Relaxed crystal structures

Ba6GeO2 (C2/m), relaxed in r2SCAN+rVV10:
{"group": "C2/m", "cell": {"a": 15.011, "b": 5.561, "c": 10.527, "beta": 129.14}, "sites": [["Ba", "4i", 0.0174, 0, 0.3265], ["Ba", "4i", 0.2848, 0, 0.1442], ["Ba", "4i", 0.3438, 0, 0.7871], ["Ge", "2a", 0, 0, 0], ["O", "4i", 0.1955, 0, 0.8365]]}

Fe6CoGe (R-3m), relaxed in r2SCAN+rVV10:
{"group": "R-3m", "cell": {"a": 4.036, "c": 19.882}, "sites": [["Fe", "6c", 0, 0, 0.1215], ["Fe", "6c", 0, 0, 0.2479], ["Fe", "6c", 0, 0, 0.3722], ["Co", "3a", 0, 0, 0], ["Ge", "3b", 0, 0, 0.5]]}

Fe3Co3Si2 (R3m), relaxed in r2SCAN+rVV10:
{"group": "R3m", "cell": {"a": 3.933, "c": 19.29}, "sites": [["Fe", "3a", 0, 0, 0], ["Fe", "3a", 0, 0, 0.1241], ["Fe", "3a", 0, 0, 0.4988], ["Co", "3a", 0, 0, 0.3731], ["Co", "3a", 0, 0, 0.6244], ["Co", "3a", 0, 0, 0.8755], ["Si", "3a", 0, 0, 0.2483], ["Si", "3a", 0, 0, 0.7504]]}

LiMnF6 (R-3), relaxed in r2SCAN+rVV10:
{"group": "R-3", "cell": {"a": 4.784, "c": 12.934}, "sites": [["Li", "3a", 0, 0, 0], ["Mn", "3b", 0, 0, 0.5], ["F", "18f", 0.0162, 0.3082, 0.5786]]}

FePd4 (I4/m), relaxed in r2SCAN+rVV10:
{"group": "I4/m", "cell": {"a": 6.095, "c": 3.858}, "sites": [["Fe", "2a", 0, 0, 0], ["Pd", "8h", 0.2027, 0.3989, 0]]}

Ti2V2Co (I4/mmm), relaxed in r2SCAN+rVV10:
{"group": "I4/mmm", "cell": {"a": 3.018, "c": 15.136}, "sites": [["Ti", "4e", 0, 0, 0.4024], ["V", "4e", 0, 0, 0.2069], ["Co", "2a", 0, 0, 0]]}

TiV2 (I4/mmm), relaxed in r2SCAN+rVV10:
{"group": "I4/mmm", "cell": {"a": 3.108, "c": 9.465}, "sites": [["Ti", "2a", 0, 0, 0], ["V", "4e", 0, 0, 0.3304]]}
